Relaxed surfaces of AgPtO3 (Cmmm)

Miller indices refer to the conventional cell with roughly a = 7.3 Å, b = 10.6 Å, c = 3.1 Å. A slab's termination, or an adsorbate's site, needn't be the most stable one. Unless it was free, the lattice is the bulk crystal's, which may come from another functional.

A (110) slab (8 Ag, 24 O and 8 Pt atoms, net moment 1.7 μB), relaxed in r2SCAN with the first 20 atoms held:
40
Lattice="6.2313 0 0 -3.1156 6.4413 0 0 0 24.8812" pbc="T T F"
O 0 2.131 5.814
O 3.116 2.131 5.814
Ag 0 0.052 6.211
Ag 3.116 0.052 6.211
Pt -1.558 3.232 6.405
Pt 1.558 3.232 6.405
O 0 4.462 6.745
O 3.116 4.462 6.745
O 1.558 3.165 8.399
O 4.673 3.165 8.399
O 0 0.637 8.46
O 3.116 0.637 8.46
Pt 1.558 1.448 9.412
Pt 4.673 1.448 9.412
Ag 0 4.669 9.412
Ag 3.116 4.669 9.412
O 0 2.307 10.349
O 3.116 2.307 10.349
O -1.558 6.153 10.428
O 1.558 6.153 10.428
O 0 4.671 11.97
O 3.116 4.671 11.97
Ag 0 2.633 12.354
Ag 3.116 2.633 12.354
Pt -1.558 5.863 12.43
Pt 1.558 5.863 12.43
O 0 0.615 12.84
O 3.116 0.615 12.84
O 0 2.961 14.333
O 3.116 2.96 14.333
O -1.558 5.577 14.483
O 1.558 5.577 14.483
Pt -1.558 3.687 15.344
Pt 1.558 3.687 15.344
Ag 0 0.541 15.42
Ag 3.116 0.541 15.42
O 1.558 1.864 16.121
O 4.673 1.864 16.121
O 0 4.361 16.358
O 3.116 4.361 16.358

A (110) slab (8 Ag, 24 O and 8 Pt atoms, net moment 1.8 μB), relaxed in r2SCAN with the first 20 atoms held:
40
Lattice="6.2313 0 0 -3.1156 6.4413 0 0 0 24.8812" pbc="T T F"
O 0 4.354 5.994
O 3.116 4.354 5.994
O 1.558 1.842 6.216
O 4.674 1.842 6.216
Ag 0 0.513 6.943
Ag 3.116 0.513 6.943
Pt -1.558 3.666 6.999
Pt 1.558 3.666 6.999
O -1.558 5.537 7.901
O 1.558 5.537 7.901
O 0 2.928 7.992
O 3.116 2.928 7.992
O 0 0.579 9.506
O 3.116 0.579 9.506
Ag 0 2.615 9.967
Ag 3.116 2.615 9.967
Pt -1.558 5.836 9.967
Pt 1.558 5.836 9.967
O 0 4.652 10.428
O 3.116 4.652 10.428
O -1.558 6.141 11.941
O 1.558 6.141 11.941
O 0 2.321 12.001
O 3.116 2.321 12.001
Pt 1.558 1.432 12.938
Pt 4.673 1.432 12.938
Ag 0 4.682 13
Ag 3.116 4.682 13
O 0 0.623 13.894
O 3.116 0.623 13.894
O 1.558 3.144 13.965
O 4.673 3.144 13.965
O 0 4.433 15.622
O 3.116 4.433 15.622
Pt 1.558 3.2 15.957
Pt 4.673 3.2 15.957
Ag 0 0.023 16.152
Ag 3.116 0.023 16.152
O 0 2.099 16.549
O 3.116 2.099 16.549

A (110) slab with O added as an adsorbate (8 Ag, 25 O and 8 Pt atoms, net moment 3.7 μB), relaxed in r2SCAN with the first 20 atoms held:
41
Lattice="6.2313 0 0 -3.1156 6.4413 0 0 0 24.8812" pbc="T T F"
O 0 4.354 5.994
O 3.116 4.354 5.994
O 1.558 1.842 6.216
O 4.674 1.842 6.216
Ag 0 0.513 6.943
Ag 3.116 0.513 6.943
Pt -1.558 3.666 6.999
Pt 1.558 3.666 6.999
O -1.558 5.537 7.901
O 1.558 5.537 7.901
O 0 2.928 7.992
O 3.116 2.928 7.992
O 0 0.579 9.506
O 3.116 0.579 9.506
Ag 0 2.615 9.967
Ag 3.116 2.615 9.967
Pt -1.558 5.836 9.967
Pt 1.558 5.836 9.967
O 0 4.652 10.428
O 3.116 4.652 10.428
O -1.558 6.144 11.932
O 1.558 6.141 11.927
O -0.013 2.324 12.011
O 3.129 2.324 12.011
Pt 1.558 1.433 12.929
Pt 4.674 1.405 12.94
Ag -0.039 4.67 13.019
Ag 3.155 4.67 13.019
O 0.009 0.589 13.869
O 3.106 0.589 13.869
O 1.558 3.171 13.942
O 4.674 3.015 14.091
O 0.008 4.538 15.564
O 3.108 4.538 15.564
Pt 1.558 3.291 15.906
Pt -1.557 3.365 16.052
Ag -0.027 0.121 16.158
Ag 3.144 0.121 16.158
O 0.026 2.194 16.51
O 3.09 2.194 16.51
O -1.557 4.082 17.746

A (110) slab with O added as an adsorbate (8 Ag, 25 O and 8 Pt atoms, net moment 1 μB), relaxed in r2SCAN with the first 20 atoms held:
41
Lattice="6.2313 0 0 -3.1156 6.4413 0 0 0 24.8812" pbc="T T F"
O 0 2.131 5.814
O 3.116 2.131 5.814
Ag 0 0.052 6.211
Ag 3.116 0.052 6.211
Pt -1.558 3.232 6.405
Pt 1.558 3.232 6.405
O 0 4.462 6.745
O 3.116 4.462 6.745
O 1.558 3.165 8.399
O 4.673 3.165 8.399
O 0 0.637 8.46
O 3.116 0.637 8.46
Pt 1.558 1.448 9.412
Pt 4.673 1.448 9.412
Ag 0 4.669 9.412
Ag 3.116 4.669 9.412
O 0 2.307 10.349
O 3.116 2.307 10.349
O -1.558 6.153 10.428
O 1.558 6.153 10.428
O 0 4.628 11.956
O 3.116 4.628 11.956
Ag 0.019 2.598 12.407
Ag 3.096 2.598 12.407
Pt -1.558 5.818 12.418
Pt 1.558 5.831 12.385
O -0.001 0.571 12.833
O 3.116 0.571 12.833
O -1.558 5.476 14.407
O 1.558 5.505 14.357
O 0.05 2.856 14.452
O 3.065 2.856 14.452
Pt -1.558 3.669 15.377
Pt 1.558 3.772 15.417
Ag -0.106 0.376 15.452
Ag 3.222 0.376 15.452
O 4.673 1.905 16.245
O -0.043 4.525 16.336
O 3.158 4.525 16.337
O 1.558 1.149 16.483
O 1.558 2.403 16.854

A (110) slab with O2H added as an adsorbate (8 Ag, 1 H, 26 O and 8 Pt atoms, net moment 2.1 μB), relaxed in r2SCAN with the first 20 atoms held:
43
Lattice="6.2313 0 0 -3.1156 6.4413 0 0 0 24.8812" pbc="T T F"
O 0 4.354 5.994
O 3.116 4.354 5.994
O 1.558 1.842 6.216
O 4.674 1.842 6.216
Ag 0 0.513 6.943
Ag 3.116 0.513 6.943
Pt -1.558 3.666 6.999
Pt 1.558 3.666 6.999
O -1.558 5.537 7.901
O 1.558 5.537 7.901
O 0 2.928 7.992
O 3.116 2.928 7.992
O 0 0.579 9.506
O 3.116 0.579 9.506
Ag 0 2.615 9.967
Ag 3.116 2.615 9.967
Pt -1.558 5.836 9.967
Pt 1.558 5.836 9.967
O 0 4.652 10.428
O 3.116 4.652 10.428
O -1.555 6.131 11.936
O 1.562 6.143 11.94
O 0.02 2.317 12.008
O 3.111 2.316 12.008
Pt 1.566 1.411 12.944
Pt 4.682 1.439 12.935
Ag 0.04 4.672 12.999
Ag 3.093 4.671 13
O 0 0.595 13.881
O 3.132 0.594 13.88
O 4.686 3.191 13.925
O 1.571 3.069 14.039
O 0.012 4.562 15.545
O 3.146 4.562 15.544
Pt -1.536 3.319 15.9
Pt 1.579 3.407 16.016
Ag 0.064 0.171 16.12
Ag 3.095 0.171 16.118
O 0 2.24 16.526
O 3.159 2.239 16.523
O 1.586 4.021 17.905
O 1.587 5.476 17.856
H 1.58 5.68 18.802
